Relaxed surfaces of MoTi7N8 (Fm-3m)

Miller indices refer to the conventional cell with roughly a = 8.5 Å. A slab's termination, or an adsorbate's site, needn't be the most stable one. Unless it was free, the lattice is the bulk crystal's, which may come from another functional.

A (100) slab (2 Mo, 16 N and 14 Ti atoms), relaxed in RPBE with the first 16 atoms held:
32
Lattice="6.0562 0 0 0 6.0562 0 0 0 21.1621" pbc="T T F"
N 1.489 1.489 6.035
N 4.567 1.489 6.035
N 1.489 4.567 6.035
N 4.567 4.567 6.035
Ti 0 0 6.189
Ti 3.028 0 6.228
Ti 0 3.028 6.228
Mo 3.028 3.028 6.261
N 0 0 8.203
N 3.028 0 8.241
Ti 1.514 1.514 8.241
Ti 4.542 1.514 8.241
N 0 3.028 8.241
Ti 1.514 4.542 8.241
Ti 4.542 4.542 8.241
N 3.028 3.028 8.28
Ti 3.028 0 10.335
Ti 0 3.028 10.335
Ti 3.028 3.028 10.332
N 1.532 1.532 10.405
N 4.524 1.532 10.405
N 1.532 4.524 10.405
N 4.524 4.524 10.405
Mo 0 0 10.564
Ti 1.481 1.481 12.406
Ti 4.575 1.481 12.406
Ti 1.481 4.575 12.406
Ti 4.575 4.575 12.406
N 3.028 3.028 12.499
N 3.028 0 12.552
N 0 3.028 12.552
N 0 0 12.787

A (100) slab with CO added as an adsorbate (1 C, 2 Mo, 16 N, 1 O and 14 Ti atoms), relaxed in RPBE with the first 16 atoms held:
34
Lattice="6.0562 0 0 0 6.0562 0 0 0 21.1621" pbc="T T F"
N 0 0 5.979
N 3.028 0 6.111
N 0 3.028 6.111
N 3.028 3.028 6.147
Ti 1.487 1.487 6.275
Ti 4.57 1.487 6.275
Ti 1.487 4.57 6.275
Ti 4.57 4.57 6.275
Mo 0 0 8.28
Ti 3.028 0 8.28
N 1.541 1.541 8.28
N 4.515 1.541 8.28
Ti 0 3.028 8.28
Ti 3.028 3.028 8.28
N 1.541 4.515 8.28
N 4.515 4.515 8.28
Ti 1.556 1.556 10.432
Ti 4.501 1.556 10.432
N 3.029 3.028 10.371
Ti 1.556 4.501 10.432
Ti 4.501 4.501 10.432
N 0 0 10.466
N 3.028 0 10.462
N 0 3.028 10.462
Ti 0.001 0 12.444
Ti 3.029 0 12.455
Ti 0 3.028 12.455
N 1.463 1.463 12.585
N 4.594 1.463 12.584
N 1.463 4.595 12.585
N 4.594 4.594 12.585
Mo 3.028 3.029 12.659
C 3.027 3.029 14.641
O 3.025 3.029 15.812

A (100) slab (2 Mo, 16 N and 14 Ti atoms), relaxed in RPBE with the first 16 atoms held:
32
Lattice="6.0562 0 0 0 6.0562 0 0 0 21.1621" pbc="T T F"
N 0 0 5.979
N 3.028 0 6.111
N 0 3.028 6.111
N 3.028 3.028 6.147
Ti 1.487 1.487 6.275
Ti 4.57 1.487 6.275
Ti 1.487 4.57 6.275
Ti 4.57 4.57 6.275
Mo 0 0 8.28
Ti 3.028 0 8.28
N 1.541 1.541 8.28
N 4.515 1.541 8.28
Ti 0 3.028 8.28
Ti 3.028 3.028 8.28
N 1.541 4.515 8.28
N 4.515 4.515 8.28
N 3.029 3.028 10.348
Ti 1.539 1.54 10.449
Ti 4.518 1.539 10.448
Ti 1.54 4.517 10.449
Ti 4.517 4.517 10.449
N 0 0 10.477
N 3.028 0 10.457
N 0 3.028 10.457
Mo 3.028 3.029 12.406
Ti 0.001 0 12.477
Ti 3.029 0 12.459
Ti 0 3.028 12.459
N 1.489 1.489 12.648
N 4.568 1.49 12.648
N 1.489 4.568 12.648
N 4.568 4.568 12.648
